Relaxed structures: Pnna BiNbO4(010) on R-3c Al6Ge5(10-11)

2 cells of BiNbO4(010) on 1 of Al6Ge5(10-11), with [10-1] along [1-10-1]; the film is strained by +2.2% and +0.5% in the plane and −1.0% along its normal. The learned potential PET-MAD placed the film on the substrate, for up to three pairs of terminations. DFT then relaxed up to 6 Å on each side of the interface, with the rest of the substrate held and the rest of the film rigid, and the same atoms of each slab alone.

The strained slab of Pnna BiNbO4(010) alone (16 Bi, 16 Nb and 64 O atoms), relaxed in r2SCAN+rVV10:
96
Lattice="7.6489 0 0 -0.8778 7.5983 0 0 0 35.84" pbc="T T F"
Bi 3.939 2.457 6.987
Bi -0.324 6.256 6.987
O 1.94 3.126 7.425
O 5.325 6.925 7.425
O 3.194 0.598 7.522
O 6.58 4.397 7.522
O 5.755 1.883 8.478
O 1.491 5.682 8.478
O 0.633 0.013 8.649
O 4.018 3.812 8.649
Nb 6.138 0.159 9.113
Nb 1.875 3.958 9.113
Nb 2.497 0.202 9.268
Nb 5.883 4.001 9.268
O 0.131 3.59 9.842
O 3.517 7.389 9.842
O 2.355 1.916 9.889
O 5.741 5.715 9.889
O 6.98 0.549 10.895
O 2.717 4.348 10.895
O 5.468 3.097 11.01
O 1.205 6.897 11.01
Bi 7.312 2.306 12.102
Bi 3.719 2.534 12.102
Bi 3.048 6.106 12.102
Bi -0.544 6.333 12.102
O 0.634 0.52 13.251
O 5.58 1.778 13.252
O 4.019 4.319 13.251
O 1.317 5.577 13.252
O 3.248 1.049 14.328
O 1.106 2.923 14.314
O 6.633 4.848 14.328
O 4.491 6.722 14.314
Nb 1.526 0.839 14.991
Nb 5.349 0.838 14.992
Nb 1.086 4.637 14.992
Nb 4.911 4.638 14.991
O 7.07 1.043 15.655
O 4.942 2.927 15.672
O 2.806 4.842 15.655
O 0.678 6.726 15.672
O 4.463 0.521 16.734
O 1.753 1.777 16.731
O 0.2 4.32 16.734
O 5.138 5.576 16.731
Bi 3.486 2.305 17.883
Bi -0.107 2.532 17.88
Bi 6.871 6.105 17.883
Bi 3.278 6.331 17.88
O 3.182 0.519 19.029
O 1.623 3.063 19.028
O 6.568 4.318 19.029
O 5.009 6.862 19.028
O 6.093 1.915 20.097
O 3.957 3.796 20.099
O 1.829 5.715 20.097
O -0.306 7.595 20.099
Nb 2.29 0.199 20.768
Nb 6.114 0.199 20.772
Nb 1.851 3.998 20.772
Nb 5.676 3.998 20.768
O 2.269 1.915 21.44
O 0.134 3.794 21.439
O 5.654 5.714 21.44
O 3.519 7.593 21.439
O 7.003 0.519 22.512
O 5.45 3.067 22.514
O 2.74 4.318 22.512
O 1.187 6.866 22.514
Bi 7.312 2.306 23.66
Bi 3.719 2.534 23.661
Bi 3.048 6.106 23.66
Bi -0.544 6.333 23.661
O 5.563 1.73 24.739
O 1.3 5.529 24.739
O 0.653 0.505 24.845
O 4.039 4.304 24.845
O 3.289 1.053 25.868
O 1.204 2.918 25.853
O 6.674 4.852 25.868
O 4.59 6.717 25.853
Nb 5.201 0.813 26.495
Nb 0.938 4.612 26.495
Nb 1.546 0.82 26.611
Nb 4.932 4.619 26.611
O 7.045 1.148 27.128
O 2.782 4.947 27.128
O 5.064 2.898 27.182
O 0.8 6.697 27.182
O 4.498 0.334 28.223
O 0.235 4.133 28.223
O 1.584 1.618 28.368
O 4.97 5.417 28.368
Bi 7.329 2.271 28.89
Bi 3.065 6.07 28.89
